Relaxed point defects in Al4Zn4Ag3LiMg4O16 (P1)

Each is one defect in a periodic cell, named by the atoms that it adds and removes. Nearby atoms may have rearranged, and its site needn't be the most stable one. Unless it was free, the lattice is the bulk crystal's, which may come from another functional.

One O vacancy (Ag6Al8Li2Mg8O31Zn8, charge +2), loosely relaxed in r2SCAN:
63
Lattice="6.627 -0.3018 7.578 6.6327 7.5982 0.0049 -6.6747 7.5883 0.0044" pbc="T T T"
O -1.047 2.676 0.227
Al 0.785 14.116 0.193
O -1.062 10.213 0.261
O 2.646 10.224 0.282
O -4.005 10.268 0.251
Ag 4.07 7.008 0.543
Al 0.789 6.897 0.695
Ag -2.562 7 0.677
O 2.171 13.274 0.702
O -0.581 5.802 0.782
O 2.148 5.784 0.78
O -0.639 13.374 0.752
Li 0.814 2.696 1.077
Al 4.131 10.142 1.24
Li 0.779 9.974 1.28
Al -2.539 10.136 1.251
O 0.812 8.073 2.019
O 4.095 8.639 2.182
O 4.149 3.974 2.273
O -2.509 8.683 2.253
O 4.121 11.517 2.328
Mg -0.836 4.884 2.479
Zn 2.438 4.881 2.52
Mg 5.835 4.924 2.498
Zn 2.401 12.445 2.514
O 0.791 3.776 2.881
O 0.762 11.38 2.895
Zn -0.791 8.082 3.109
Mg 2.422 8.082 3.109
Zn 5.405 8.176 3.474
Mg 3.008 0.593 3.687
O 2.73 13.863 3.845
O -1.141 6.246 3.86
O 2.748 6.296 3.882
O 5.498 6.303 3.871
Ag 4.273 3.124 4.43
Al 0.787 10.479 4.43
Ag 4.031 10.611 4.481
Al 7.443 10.59 4.478
O -0.581 9.378 4.567
O 2.151 9.364 4.557
O 6.094 9.472 4.655
O 8.85 9.578 4.729
Al 4.114 6.168 4.995
Ag 0.801 6.253 4.968
Al 4.113 13.7 4.954
Ag 7.475 6.143 5.061
O 10.725 7.667 5.82
O 7.462 3.908 5.878
O 7.398 11.679 5.914
O 4.114 4.743 6.025
O 4.141 7.634 5.985
O 4.071 12.325 6.042
Mg 5.764 1.059 6.336
Zn 2.472 8.635 6.37
Mg 5.796 8.602 6.404
Zn 9.063 8.57 6.473
O 7.411 7.597 6.828
Mg 2.506 4.005 6.881
Zn 5.807 4.182 6.918
Zn 5.685 11.63 6.936
Mg 9.088 4.153 6.956
O 0.756 7.727 6.969

One Mg vacancy (Ag6Al8Li2Mg7O32Zn8, charge -2), relaxed in r2SCAN:
63
Lattice="6.627 -0.3018 7.578 6.6327 7.5982 0.0049 -6.6747 7.5883 0.0044" pbc="T T T"
O -1.084 2.67 0.205
O -1.061 10.233 0.243
O -3.977 10.259 0.225
O 2.552 10.057 0.332
Ag -2.453 6.762 0.469
Al 0.823 6.93 0.714
Ag 4.208 6.975 0.691
O -0.476 5.75 0.825
O 2.2 5.827 0.793
O -0.467 13.387 0.774
Al 0.762 14.65 0.755
Li 0.764 2.459 1.225
Li 0.828 9.968 1.175
Al -2.523 10.112 1.245
Al 4.052 10.162 1.182
O -4.411 6.335 1.327
O 7.316 8.307 2.007
O 0.767 8.055 2.075
O -2.548 8.638 2.193
O 4.064 8.713 2.22
O 4.156 3.953 2.266
O 4.124 11.553 2.276
Zn 2.442 4.861 2.548
Mg 5.85 4.887 2.47
Mg -0.821 4.904 2.552
Zn 2.413 12.456 2.561
O 0.798 3.756 2.841
Mg 2.441 0.28 2.927
O 0.772 11.369 2.91
Mg 2.43 8.102 3.11
Zn 5.727 8.179 3.086
Zn -0.91 8.108 3.152
O 5.528 6.341 3.735
O 2.756 6.316 3.847
O -1.123 6.278 3.928
O 2.713 13.819 4.026
O 8.743 9.226 4.437
Al 7.423 10.412 4.368
Al 0.767 10.481 4.446
Ag 4.064 10.646 4.481
O 2.135 9.378 4.551
O 5.991 9.404 4.565
O -0.647 9.456 4.576
Ag 3.814 3.032 4.661
Al 4.187 6.217 4.887
Al 4.134 13.786 5.044
Ag 7.374 6.153 5.081
Ag 0.951 5.986 5.301
O 4.444 4.774 5.8
O 7.337 11.443 5.755
O 7.544 3.897 5.896
O 4.135 7.628 5.972
O 10.786 7.619 6.087
O 4.133 12.334 6.077
Mg 5.781 1.065 6.323
Mg 5.781 8.643 6.341
Zn 9.078 8.685 6.334
Zn 2.463 8.614 6.352
O 7.381 7.621 6.843
O 0.761 7.683 6.826
Zn 5.846 4.144 6.93
Zn 5.873 11.72 6.932
Mg 9.15 4.167 6.986

One Mg vacancy (Ag6Al8Li2Mg7O32Zn8, charge -1, atomic moments summing to 0.9 μB), relaxed in r2SCAN:
63
Lattice="6.627 -0.3018 7.578 6.6327 7.5982 0.0049 -6.6747 7.5883 0.0044" pbc="T T T"
O -1.072 2.668 0.202
O -3.98 10.269 0.239
O 2.576 10.077 0.304
O -1.057 10.261 0.252
Ag -2.486 6.576 0.507
Al 0.849 6.957 0.713
Ag 4.203 6.987 0.676
Al 0.732 14.653 0.732
O -0.486 5.802 0.807
O 2.198 5.819 0.801
O -0.486 13.38 0.782
Li 0.765 2.44 1.225
Li 0.85 9.986 1.165
Al -2.522 10.086 1.242
Al 4.063 10.161 1.183
O -4.417 6.323 1.255
O 7.316 8.274 2.018
O 0.779 8.074 2.077
O -2.524 8.52 2.074
O 4.066 8.713 2.229
O 4.134 11.573 2.258
O 4.141 3.859 2.371
Zn 2.449 4.858 2.549
Mg 5.825 4.859 2.472
Zn 2.408 12.45 2.548
Mg -0.803 4.912 2.553
O 0.798 3.755 2.821
Mg 2.448 0.293 2.916
O 0.778 11.382 2.898
Zn -0.898 8.13 3.148
Mg 2.433 8.098 3.127
Zn 5.719 8.133 3.091
O 5.503 6.294 3.776
O -1.12 6.298 3.912
O 2.749 6.302 3.879
O 2.717 13.829 3.985
Al 7.426 10.407 4.341
O 8.818 9.284 4.41
Al 0.759 10.494 4.432
Ag 4.09 10.618 4.466
O 2.116 9.38 4.558
O 6.027 9.365 4.562
O -0.705 9.515 4.559
Ag 3.764 3.151 4.789
Al 4.169 6.249 4.934
Al 4.13 13.786 5.023
Ag 7.392 6.181 5.062
Ag 0.904 5.993 5.289
O 7.351 11.442 5.729
O 7.544 3.916 5.88
O 4.398 4.836 5.957
O 4.131 7.637 6.036
O 4.134 12.329 6.048
O 10.779 7.617 6.071
Mg 5.771 1.07 6.304
Zn 9.081 8.669 6.33
Zn 2.454 8.632 6.359
Mg 5.785 8.657 6.357
O 7.397 7.636 6.837
O 0.746 7.693 6.813
Zn 5.88 11.727 6.912
Zn 5.911 4.121 6.95
Mg 9.157 4.168 6.974

One Zn vacancy (Ag6Al8Li2Mg8O32Zn7, charge -1, atomic moments summing to 0.9 μB), relaxed in r2SCAN:
63
Lattice="6.627 -0.3018 7.578 6.6327 7.5982 0.0049 -6.6747 7.5883 0.0044" pbc="T T T"
O -1.071 10.259 0.231
O 2.67 10.268 0.233
O -3.993 10.278 0.254
O -0.982 2.451 0.352
Ag -2.528 6.531 0.542
Ag 4.11 7.022 0.637
Al 0.845 7.027 0.702
Al 0.754 14.557 0.723
O 2.14 5.825 0.793
O -0.586 13.412 0.812
O 2.099 13.411 0.803
O -0.57 6.075 0.943
Li 0.748 2.381 1.191
Li 0.811 9.993 1.232
Al -2.529 10.082 1.235
Al 4.162 10.138 1.215
O 0.854 8.199 2.033
O 7.48 8.08 2.087
O -2.542 8.512 2.072
O 4.09 8.688 2.253
O 4.107 11.564 2.277
O 4.153 3.856 2.364
Mg -0.803 4.877 2.441
Zn 2.457 4.847 2.52
Mg 5.814 4.887 2.516
Zn 2.391 12.475 2.606
O 0.768 11.344 2.822
O 0.804 3.794 2.89
Zn -0.856 8.024 3.041
Mg 2.508 0.519 3.149
Mg 2.459 8.101 3.112
Zn 5.785 8.111 3.108
O 2.713 6.317 3.819
O -1.16 6.229 3.865
O 5.464 6.285 3.866
O 2.693 13.909 3.914
Al 0.816 10.457 4.375
Al 7.464 10.5 4.426
O 2.279 1.901 4.538
O 2.165 9.336 4.548
O -0.601 9.379 4.495
Ag 4.089 10.604 4.477
O 6.089 9.41 4.562
Ag 4.399 3.188 4.784
Al 4.063 6.255 4.958
Al 4.097 13.786 4.98
Ag 0.786 6.168 5.07
Ag 7.309 6.034 5.278
O 7.638 3.914 5.722
O 7.372 11.507 5.885
O 3.805 4.867 5.999
O 10.823 7.632 6.015
O 4.074 12.352 6.037
O 4.131 7.647 6.053
Mg 5.845 1.094 6.345
Mg 5.793 8.65 6.338
Zn 9.16 8.655 6.323
Zn 2.455 8.645 6.372
O 0.795 7.638 6.839
O 7.469 7.726 6.824
Mg 2.332 4.115 6.986
Mg 9.054 4.161 6.96
Zn 5.733 11.76 6.951

One Al vacancy (Ag6Al7Li2Mg8O32Zn8, charge -3), loosely relaxed in r2SCAN:
63
Lattice="6.627 -0.3018 7.578 6.6327 7.5982 0.0049 -6.6747 7.5883 0.0044" pbc="T T T"
O -1.01 2.616 0.332
O 2.523 2.756 0.306
O 2.635 10.232 0.338
O -0.877 10.372 0.326
O 2.184 5.839 0.743
O -0.58 13.427 0.744
Al 0.811 6.933 0.768
Ag 4.137 6.984 0.816
Al 0.795 14.527 0.766
O -0.512 5.811 0.872
O 2.115 13.393 0.859
Al -2.523 9.869 0.988
Li 0.802 2.398 1.296
Li 0.831 9.985 1.325
Al 4.134 10.182 1.291
O 4.141 3.801 2.095
O 0.796 8.128 2.08
O 7.499 8.129 2.075
O -2.539 8.629 2.256
O 4.107 8.749 2.317
Mg 5.821 4.76 2.372
O 4.127 11.581 2.358
Zn 2.479 4.764 2.46
Mg -0.818 4.948 2.566
Zn 2.408 12.541 2.595
O 0.747 3.733 2.918
O 0.814 11.326 2.918
Zn -0.906 8.103 3.139
Mg 2.521 0.483 3.153
Mg 2.453 8.09 3.173
Zn 5.806 8.066 3.163
O 5.628 6.223 3.592
O 2.592 6.257 3.641
O -1.127 6.277 3.982
O 2.681 13.894 4.006
Ag 4.111 3.298 4.285
Al 0.771 10.482 4.475
Al 7.455 10.469 4.464
Ag 4.115 10.576 4.524
O -0.598 9.401 4.62
O 2.153 9.382 4.626
O 8.816 9.372 4.602
O 6.066 9.385 4.653
Al 4.098 13.797 5.046
Ag 1.048 6.238 5.152
Ag 7.085 6.242 5.172
Ag 4.078 6.499 5.476
O 7.474 3.951 5.888
O 7.464 11.519 5.892
O 4.083 12.326 6.046
O 10.784 7.61 6.123
O 4.123 4.295 6.216
Mg 5.764 1.078 6.383
Zn 9.139 8.65 6.4
Zn 2.345 8.63 6.456
Mg 5.885 8.701 6.483
O 0.683 7.638 6.894
O 7.49 7.646 6.897
Zn 5.8 11.779 6.924
Zn 5.826 4.19 7.043
Mg 9.087 4.172 6.98
O 4.125 8.207 7.002
Mg 2.43 4.14 7.067

One Al vacancy (Ag6Al7Li2Mg8O32Zn8, charge -2, atomic moments summing to 0.9 μB), relaxed in r2SCAN:
63
Lattice="6.627 -0.3018 7.578 6.6327 7.5982 0.0049 -6.6747 7.5883 0.0044" pbc="T T T"
O -1.022 2.637 0.313
O 2.647 2.735 0.301
O 2.628 10.245 0.329
O -0.961 10.322 0.302
O 2.177 5.815 0.728
Al 0.805 6.927 0.738
Ag 4.118 6.992 0.765
O -0.581 13.438 0.82
Al 0.803 14.532 0.776
O -0.515 5.809 0.872
O 2.117 13.398 0.864
Al -2.493 10.05 1.189
Li 0.794 2.378 1.276
Li 0.8 9.993 1.309
Al 4.127 10.176 1.279
O 0.802 8.116 2.065
O 7.499 8.133 2.088
O 4.165 3.915 2.222
O -2.528 8.684 2.279
O 4.108 8.731 2.292
Zn 2.409 4.728 2.407
O 4.121 11.56 2.364
Mg -0.83 4.928 2.546
Mg 5.818 4.897 2.523
Zn 2.415 12.52 2.573
O 0.744 3.718 2.913
O 0.786 11.363 2.954
Zn -0.889 8.086 3.115
Mg 2.449 8.098 3.14
Mg 2.528 0.495 3.153
Zn 5.819 8.152 3.163
O 2.527 6.214 3.603
O 5.594 6.354 3.774
O -1.106 6.27 3.967
O 2.732 13.895 3.972
Ag 4.137 3.154 4.405
Al 0.78 10.46 4.485
Al 7.447 10.487 4.485
Ag 4.085 10.583 4.53
O -0.588 9.373 4.606
O 2.157 9.35 4.635
O 8.807 9.382 4.605
O 6.054 9.421 4.674
Al 4.127 13.798 5.046
Ag 7.346 6.165 5.1
Ag 0.932 6.265 5.129
Ag 3.841 6.471 5.231
O 7.468 3.908 5.914
O 7.454 11.555 5.905
O 10.797 7.619 6.107
O 4.11 12.335 6.054
O 4.102 4.397 6.193
Mg 5.784 1.08 6.386
Zn 9.132 8.643 6.405
Zn 2.438 8.601 6.485
Mg 5.862 8.654 6.467
O 4.172 7.858 6.764
O 7.484 7.645 6.879
O 0.721 7.657 6.909
Zn 5.8 4.219 7.035
Mg 9.109 4.158 6.955
Zn 5.807 11.784 6.985
Mg 2.427 4.155 7.071

One interstitial O atom (Ag6Al8Li2Mg8O33Zn8, charge -2), loosely relaxed in r2SCAN:
65
Lattice="6.627 -0.3018 7.578 6.6327 7.5982 0.0049 -6.6747 7.5883 0.0044" pbc="T T T"
O -1.139 10.163 0.12
O -1.032 2.789 0.239
O 2.697 10.374 0.239
O -4.077 10.253 0.255
Ag -2.493 6.958 0.519
Ag 4.136 6.958 0.727
O -0.556 13.353 0.673
Al 0.746 14.539 0.673
O 2.154 5.789 0.796
Al 0.823 6.953 0.791
O 2.124 13.444 0.784
O -0.532 5.849 0.997
Li 0.846 9.69 0.994
Li 0.776 2.429 1.206
Al -2.562 10.076 1.156
Al 4.142 10.235 1.232
O 7.472 8.108 2.014
O 4.132 3.901 2.188
O 0.858 7.999 2.234
O -2.531 8.637 2.185
O 4.105 8.751 2.189
Mg 5.806 4.867 2.382
O 4.119 11.574 2.377
Zn 2.391 12.46 2.499
Mg -0.806 4.88 2.611
Zn 2.465 4.888 2.578
O 0.802 3.736 2.919
O 0.748 11.429 2.895
Mg 2.49 0.519 3.089
Zn -0.862 8.055 3.146
Zn 5.796 8.104 3.086
Mg 2.55 8.059 3.23
O 5.309 6.308 3.512
O 2.773 6.24 3.949
O 2.783 13.915 3.854
O -1.129 6.253 3.974
Ag 4.135 3.092 4.413
Al 0.753 10.509 4.412
O -0.628 9.421 4.539
O 2.147 9.462 4.51
Al 7.446 10.434 4.453
O 6.096 9.32 4.602
O 8.846 9.379 4.556
Ag 4.174 10.526 4.555
Ag 7.646 6.236 4.907
Al 4.323 6.206 5.035
Al 4.11 13.802 5.038
Ag 0.883 6.201 5.094
O 7.456 3.831 5.906
O 3.901 7.728 5.95
O 7.396 11.497 5.861
O 3.95 4.677 5.963
O 5.913 6.314 6.008
O 4.021 12.342 6.037
O 10.807 7.643 6.073
Mg 5.763 1.178 6.35
Mg 5.805 8.326 6.326
Zn 2.306 8.68 6.327
Zn 9.151 8.657 6.384
O 0.655 7.697 6.846
Mg 2.372 4.189 6.944
Zn 5.801 4.437 6.879
Zn 5.724 11.649 6.881
Mg 9.043 4.146 6.976
O 7.571 7.964 7.208

One interstitial O atom (Ag6Al8Li2Mg8O33Zn8, charge -1, atomic moments summing to 0.9 μB), relaxed in r2SCAN:
65
Lattice="6.627 -0.3018 7.578 6.6327 7.5982 0.0049 -6.6747 7.5883 0.0044" pbc="T T T"
O -1.118 10.162 0.133
O -1.045 2.766 0.217
O -4.074 10.26 0.252
O 2.673 10.361 0.25
Ag -2.391 6.944 0.474
Ag 4.162 6.949 0.71
O -0.537 13.352 0.698
Al 0.766 14.537 0.671
O 2.181 5.794 0.796
O -4.463 5.876 0.791
Al 0.838 6.935 0.773
Li 0.834 9.678 0.936
O -0.496 5.803 0.996
Li 0.785 2.429 1.227
Al -2.557 10.08 1.16
Al 4.131 10.226 1.231
O 7.464 8.106 2.014
O 4.146 3.91 2.194
O 0.84 8.04 2.17
O -2.537 8.621 2.165
O 4.104 8.738 2.186
Mg 5.819 4.872 2.401
O 4.124 11.573 2.366
Zn 2.406 12.479 2.511
Mg -0.806 4.88 2.631
Zn 2.456 4.87 2.561
O 0.805 3.738 2.927
O 0.763 11.473 2.917
Mg 2.489 0.499 3.081
Zn -0.859 8.09 3.142
Zn 5.782 8.126 3.053
Mg 2.517 8.098 3.201
O 5.469 6.299 3.658
O 2.83 6.274 3.884
O 2.697 13.907 3.925
O -1.155 6.283 3.957
Ag 4.111 3.062 4.404
Al 0.76 10.544 4.415
O 8.831 9.356 4.549
O 2.139 9.476 4.526
Al 7.445 10.428 4.456
Ag 4.172 10.533 4.546
O 6.089 9.312 4.598
O -0.614 9.447 4.555
Ag 0.905 6.183 5.036
Al 4.269 6.197 5.044
Ag 7.501 6.23 4.982
Al 4.094 13.802 5.037
O 7.466 3.959 5.87
O 7.396 11.501 5.861
O 3.927 4.658 5.951
O 3.883 7.721 5.969
O 4.036 12.338 6.033
O 5.817 6.305 6.119
O 10.801 7.634 6.079
Mg 5.766 1.133 6.339
Mg 5.778 8.384 6.329
Zn 2.289 8.685 6.334
Zn 9.184 8.688 6.378
O 0.668 7.665 6.823
Zn 5.759 4.34 6.92
Zn 5.73 11.663 6.892
Mg 2.358 4.192 6.967
Mg 9.067 4.15 6.981
O 7.589 7.868 7.088

One interstitial Ag atom (Ag7Al8Li2Mg8O32Zn8, charge +1), relaxed in r2SCAN:
65
Lattice="6.627 -0.3018 7.578 6.6327 7.5982 0.0049 -6.6747 7.5883 0.0044" pbc="T T T"
O -1.191 10.272 0.048
O -0.921 2.648 0.176
O -4.075 10.252 0.194
Ag 4.105 7.008 0.547
Al 0.81 14.538 0.616
O -4.484 5.792 0.72
Al 0.839 6.871 0.687
Ag -2.498 6.953 0.656
O -0.565 13.441 0.677
O -0.534 5.782 0.763
O 2.201 5.76 0.77
Al -2.596 10.137 1.096
Ag 0.941 10.099 1.061
Al 4.216 10.128 1.12
Li 0.839 2.358 1.161
O 7.506 8.078 1.976
O 0.834 7.924 2.108
O 4.135 8.682 2.128
O -2.414 8.748 2.204
O 4.11 11.526 2.182
O 4.265 3.9 2.25
Mg -0.79 4.807 2.436
Mg 5.802 5.123 2.43
Zn 2.49 4.84 2.514
Zn 2.408 12.455 2.464
O 0.851 3.747 2.839
Li -1.011 10.253 2.834
Mg 2.541 0.479 3.031
Zn 5.84 8.174 3.04
O 0.639 11.481 2.978
Mg 2.521 8.075 3.101
Zn -0.814 7.886 3.151
O -1.122 6.124 3.847
O 2.809 6.272 3.838
O 2.754 13.867 3.797
O 5.548 6.387 3.858
Al 7.462 10.469 4.384
Ag 4.114 10.632 4.393
O 8.797 9.322 4.477
O -0.598 9.445 4.466
O 2.176 9.401 4.503
O 6.057 9.431 4.52
Al 0.831 10.51 4.468
Ag 3.934 3.034 4.607
Al 4.111 13.725 4.922
Ag 0.862 6.142 5.029
Al 4.176 6.23 4.952
Ag 7.509 6.182 5.038
O 7.487 11.501 5.829
O 7.492 3.951 5.871
O 10.844 7.594 5.914
O 4.19 4.776 5.967
O 4.13 7.617 6.037
O 4.069 12.314 5.981
Mg 5.83 1.047 6.258
Zn 9.131 8.504 6.252
Zn 2.461 8.603 6.301
Mg 5.804 8.604 6.265
O 0.788 7.649 6.751
O 7.443 7.633 6.849
Zn 5.803 11.777 6.84
Mg 2.502 4.189 6.876
Zn 5.839 4.157 6.912
Mg 9.111 4.151 6.931
O 9.53 9.968 7.53

One interstitial Mg atom (Ag6Al8Li2Mg9O32Zn8, charge +2), loosely relaxed in r2SCAN:
65
Lattice="6.627 -0.3018 7.578 6.6327 7.5982 0.0049 -6.6747 7.5883 0.0044" pbc="T T T"
O -1.029 2.674 0.133
O -3.996 10.268 0.143
O -0.989 10.251 0.176
O 2.631 10.261 0.194
Ag -2.496 6.97 0.646
Ag 4.134 6.996 0.564
Al 0.815 14.549 0.625
O -4.477 5.806 0.745
O 2.195 5.787 0.741
Al 0.848 6.907 0.681
O -0.545 13.433 0.677
O -0.515 5.814 0.757
Mg 0.837 9.862 1.011
Al -2.538 10.145 1.078
Al 4.155 10.136 1.15
Li 0.841 2.364 1.161
O 0.86 8.105 2.03
O 7.515 8.097 1.976
O 4.143 8.675 2.135
O 4.259 3.903 2.243
O -2.387 8.759 2.203
O 4.119 11.539 2.201
Mg -0.786 4.82 2.428
Mg 5.846 5.062 2.405
Zn 2.497 4.832 2.48
Zn 2.43 12.468 2.474
O 0.666 11.222 2.73
O 0.854 3.753 2.828
Mg 2.558 0.476 3.022
Zn 5.847 8.147 3.037
Li -1.194 10.227 2.96
Mg 2.55 8.055 3.112
Zn -0.773 7.899 3.164
O -1.114 6.15 3.84
O 2.809 6.252 3.826
O 5.576 6.33 3.848
O 2.734 13.858 3.823
Al 0.837 10.476 4.388
Al 7.458 10.468 4.371
Ag 4.105 10.634 4.396
O 8.797 9.314 4.476
O -0.604 9.434 4.486
O 2.187 9.382 4.492
O 6.051 9.433 4.504
Ag 3.853 3.055 4.688
Al 4.185 6.208 4.936
Al 4.117 13.739 4.925
Ag 0.873 6.126 5.044
Ag 7.501 6.269 5.095
O 7.499 3.983 5.761
O 7.499 11.469 5.845
O 10.825 7.608 5.928
O 4.187 4.77 5.987
O 4.143 7.606 6.014
O 4.098 12.318 5.983
Mg 5.775 8.629 6.24
Mg 5.828 1.042 6.266
Zn 2.464 8.589 6.285
Zn 9.162 8.561 6.27
O 0.79 7.655 6.755
Zn 5.817 11.802 6.825
Mg 2.496 4.197 6.918
Zn 5.876 4.175 6.892
Mg 9.106 4.166 6.889
O 7.442 7.786 6.931

One interstitial Zn atom (Ag6Al8Li2Mg8O32Zn9, charge +2), relaxed in r2SCAN:
65
Lattice="6.627 -0.3018 7.578 6.6327 7.5982 0.0049 -6.6747 7.5883 0.0044" pbc="T T T"
O -1.062 2.675 0.123
O -3.967 10.267 0.138
O -0.957 10.246 0.181
O 2.6 10.252 0.198
Ag -2.496 6.967 0.643
Ag 4.129 7.002 0.554
Al 0.816 14.559 0.625
O -4.481 5.81 0.742
Al 0.848 6.898 0.659
O -0.545 13.442 0.669
O -0.517 5.809 0.766
O 2.199 5.783 0.755
Li 0.844 2.358 1.15
Zn 0.841 9.943 1.095
Al -2.519 10.141 1.084
Al 4.138 10.132 1.157
O 0.852 8.116 1.997
O 7.513 8.102 1.981
O 4.142 8.671 2.134
O 4.266 3.902 2.242
O -2.384 8.757 2.204
O 4.113 11.536 2.204
Mg -0.787 4.815 2.434
Mg 5.833 5.08 2.397
Zn 2.499 4.828 2.487
Zn 2.437 12.482 2.471
O 0.855 3.747 2.816
O 0.665 11.266 2.776
Mg 2.558 0.487 3.026
Zn 5.845 8.156 3.043
Li -1.173 10.242 2.963
Zn -0.778 7.9 3.148
Mg 2.542 8.055 3.092
O -1.105 6.153 3.843
O 2.801 6.259 3.827
O 5.557 6.339 3.836
O 2.753 13.87 3.811
Al 0.842 10.467 4.411
Al 7.459 10.475 4.365
Ag 4.106 10.631 4.408
O 8.799 9.324 4.481
O -0.599 9.428 4.479
O 2.19 9.374 4.482
O 6.055 9.439 4.51
Ag 3.864 3.052 4.701
Al 4.178 6.216 4.938
Al 4.123 13.743 4.926
Ag 0.874 6.153 5.049
Ag 7.497 6.203 5.03
O 7.499 3.953 5.796
O 7.499 11.493 5.824
O 10.819 7.614 5.925
O 4.177 4.777 5.99
O 4.156 7.613 6.019
O 4.105 12.322 5.984
Mg 5.811 8.613 6.244
Mg 5.82 1.046 6.262
Zn 9.132 8.537 6.269
Zn 2.477 8.592 6.28
O 0.793 7.679 6.764
O 7.447 7.681 6.845
Zn 5.831 11.806 6.818
Mg 2.477 4.196 6.916
Zn 5.864 4.179 6.9
Mg 9.117 4.169 6.9

One interstitial Al atom (Ag6Al9Li2Mg8O32Zn8, charge +3), relaxed in r2SCAN:
65
Lattice="6.627 -0.3018 7.578 6.6327 7.5982 0.0049 -6.6747 7.5883 0.0044" pbc="T T T"
O -1.039 2.684 0.237
O 2.668 10.287 0.23
O -3.993 10.199 0.308
O -1.057 10.198 0.302
Ag 4.139 6.938 0.642
O 2.189 5.776 0.708
Ag -2.49 6.924 0.668
Al 0.851 6.905 0.653
O -0.589 13.366 0.702
Al 0.732 14.515 0.655
O -0.523 5.827 0.862
O 2.136 13.48 0.931
Al 4.127 10.136 1.23
Li 0.819 2.402 1.267
Li 0.773 9.996 1.266
Al -2.525 10.09 1.281
O 0.911 8.095 1.976
O 7.318 8.115 1.958
O 4.1 8.636 2.149
O 4.145 3.944 2.292
O 4.107 11.497 2.337
Mg -0.808 4.781 2.505
Zn 2.374 4.962 2.469
Mg 5.853 4.954 2.45
O -2.548 8.703 2.54
Zn 2.385 12.359 2.596
Mg 2.268 0.236 2.945
O 0.861 3.753 2.896
O 0.704 11.343 2.894
Zn -0.608 7.804 3.016
Mg 2.495 8.115 3.138
Zn 5.74 8.126 3.123
O -1.147 6.181 3.855
O 2.758 6.324 3.905
O 5.475 6.298 3.881
O 2.678 13.817 3.913
Al 4.147 1.434 4.319
Ag 3.971 3.854 4.358
Al 0.702 10.461 4.421
Al 7.533 10.452 4.424
O 2.372 1.751 4.485
O -0.782 9.393 4.527
Ag 4.115 10.509 4.521
O 2.067 9.369 4.565
O 6.156 9.381 4.574
Al 4.093 13.702 4.94
Al 4.13 6.345 5.042
Ag 0.816 6.05 5.095
Ag 7.377 6.062 5.105
O 10.802 7.808 5.682
O 7.409 3.831 5.9
O 7.518 11.424 5.907
O 4.143 7.71 6.121
O 4.092 12.346 6.056
O 4.089 4.882 6.163
Mg 5.904 1.057 6.43
Zn 2.432 8.638 6.375
Mg 5.823 8.663 6.362
Zn 9.03 8.611 6.486
O 0.791 7.595 6.777
O 7.433 7.615 6.798
Mg 9.098 4.069 6.94
Zn 5.792 11.668 6.904
Zn 5.819 4.187 7
Mg 2.421 4.211 7.084

O in place of one Li atom (Ag6Al8LiMg8O33Zn8, charge -1), loosely relaxed in r2SCAN:
64
Lattice="6.627 -0.3018 7.578 6.6327 7.5982 0.0049 -6.6747 7.5883 0.0044" pbc="T T T"
O -3.76 10.298 0.105
O -0.938 10.226 0.289
O 2.583 10.175 0.347
O -0.767 2.166 0.69
Al 0.849 6.944 0.727
Ag -2.559 6.995 0.658
Ag 4.172 6.97 0.723
Al 0.832 14.465 0.73
O 2.185 5.803 0.785
O -0.53 5.851 0.8
O 2.182 13.325 0.799
O -0.548 13.367 0.773
Al -2.444 10.144 1.228
Li 0.817 9.955 1.261
Al 4.123 10.086 1.257
O 0.815 8.085 2.076
O 7.491 7.829 2.185
O -2.513 8.687 2.235
O 4.196 3.961 2.29
O 4.053 8.661 2.315
O 4.168 11.533 2.26
Mg -0.772 4.874 2.493
Zn 2.471 4.869 2.539
Mg 5.878 4.922 2.508
Zn 2.46 12.47 2.571
O 0.804 11.385 2.93
Mg 2.506 0.507 3.148
O 0.845 3.962 3.101
Zn 5.813 8.136 3.097
Zn -0.846 8.091 3.15
Mg 2.419 8.108 3.198
O -1.136 6.266 3.857
O 2.728 6.324 3.88
O 5.496 6.277 3.87
O 2.766 13.885 3.925
Ag 4.185 3.018 4.478
Al 0.816 10.495 4.462
Al 7.493 10.495 4.488
Ag 4.14 10.61 4.472
O -0.539 9.384 4.6
O 2.184 9.414 4.613
O 6.104 9.417 4.584
O 8.865 9.39 4.602
Al 4.108 6.241 4.953
Ag 7.443 6.24 5.038
Al 4.155 13.783 5.008
Ag 0.786 6.069 5.12
O 7.513 3.979 5.867
O 4.064 4.806 5.977
O 4.182 7.63 6.039
O 7.503 11.45 5.978
O 4.138 12.334 6.029
O 10.849 7.603 6.074
Mg 5.894 1.012 6.389
Zn 2.476 8.604 6.414
Mg 5.831 8.644 6.36
Zn 9.161 8.598 6.402
Zn 5.862 4.47 6.78
O 0.852 7.562 6.845
O 7.461 7.636 6.853
Mg 2.519 4.063 7.015
Mg 9.142 4.153 6.969
Zn 5.814 11.713 6.953
O 5.081 2.704 7.217
